Relaxed crystal structures

HfRhGa (P-62m), relaxed in r2SCAN:
{"group": "P-62m", "cell": {"a": 7.197, "c": 3.325}, "sites": [["Hf", "3f", 0.3948, 0, 0], ["Rh", "1a", 0, 0, 0], ["Rh", "2d", "1/3", "2/3", 0.5], ["Ga", "3g", 0.7288, 0, 0.5]]}

Mg6AuGa2 (P-62m), relaxed in r2SCAN:
{"group": "P-62m", "cell": {"a": 7.733, "c": 3.411}, "sites": [["Mg", "3f", 0.3811, 0, 0], ["Au", "1a", 0, 0, 0], ["Ga", "2d", "1/3", "2/3", 0.5], ["Mg", "3g", 0.7265, 0, 0.5]]}

Mg6AuGa2 (P-62m), relaxed in PBEsol:
{"group": "P-62m", "cell": {"a": 7.723, "c": 3.406}, "sites": [["Mg", "3f", 0.3801, 0, 0], ["Au", "1a", 0, 0, 0], ["Ga", "2d", "1/3", "2/3", 0.5], ["Mg", "3g", 0.7261, 0, 0.5]]}

Mg3AuGa5 (P-62m), relaxed in r2SCAN:
{"group": "P-62m", "cell": {"a": 6.838, "c": 4.022}, "sites": [["Mg", "3f", 0.4012, 0, 0], ["Au", "1a", 0, 0, 0], ["Ga", "2d", "1/3", "2/3", 0.5], ["Ga", "3g", 0.741, 0, 0.5]]}

Mg6PdGa2 (P-62m), relaxed in PBEsol:
{"group": "P-62m", "cell": {"a": 7.804, "c": 3.232}, "sites": [["Mg", "3f", 0.3757, 0, 0], ["Pd", "1a", 0, 0, 0], ["Ga", "2d", "1/3", "2/3", 0.5], ["Mg", "3g", 0.7283, 0, 0.5]]}

Mg6HgGa2 (P-62m), relaxed in r2SCAN:
{"group": "P-62m", "cell": {"a": 7.852, "c": 3.396}, "sites": [["Mg", "3f", 0.3809, 0, 0], ["Hg", "1a", 0, 0, 0], ["Ga", "2d", "1/3", "2/3", 0.5], ["Mg", "3g", 0.7133, 0, 0.5]]}

Mg3AuCd3Ga2 (P-62m), relaxed in r2SCAN:
{"group": "P-62m", "cell": {"a": 7.799, "c": 3.391}, "sites": [["Cd", "3f", 0.3771, 0, 0], ["Au", "1a", 0, 0, 0], ["Ga", "2d", "1/3", "2/3", 0.5], ["Mg", "3g", 0.7247, 0, 0.5]]}

Mg6Ga2Ge (P-62m), relaxed in r2SCAN:
{"group": "P-62m", "cell": {"a": 7.302, "c": 3.934}, "sites": [["Mg", "3f", 0.3975, 0, 0], ["Ge", "1a", 0, 0, 0], ["Ga", "2d", "1/3", "2/3", 0.5], ["Mg", "3g", 0.7457, 0, 0.5]]}

Mg3AuGa2Al3 (P-62m), relaxed in r2SCAN:
{"group": "P-62m", "cell": {"a": 6.81, "c": 4.061}, "sites": [["Mg", "3f", 0.4068, 0, 0], ["Au", "1a", 0, 0, 0], ["Ga", "2d", "1/3", "2/3", 0.5], ["Al", "3g", 0.7517, 0, 0.5]]}

Mg6AuGa2 (P-6), relaxed in r2SCAN:
{"group": "P-6", "cell": {"a": 7.748, "c": 3.369}, "sites": [["Mg", "3j", 0.3774, 0.9853, 0], ["Mg", "3k", 0.7199, 1.0026, 0.5], ["Ga", "1a", 0, 0, 0], ["Au", "1d", "1/3", "2/3", 0.5], ["Ga", "1f", "2/3", "1/3", 0.5]]}

Mg6AuGa2 (P-62c), relaxed in r2SCAN:
{"group": "P-62c", "cell": {"a": 7.756, "c": 6.749}, "sites": [["Mg", "6g", 0.2737, 0, 0], ["Mg", "6h", 0.0259, 0.6297, 0.25], ["Au", "2b", 0, 0, 0.25], ["Ga", "4f", "1/3", "2/3", 0.5434]]}
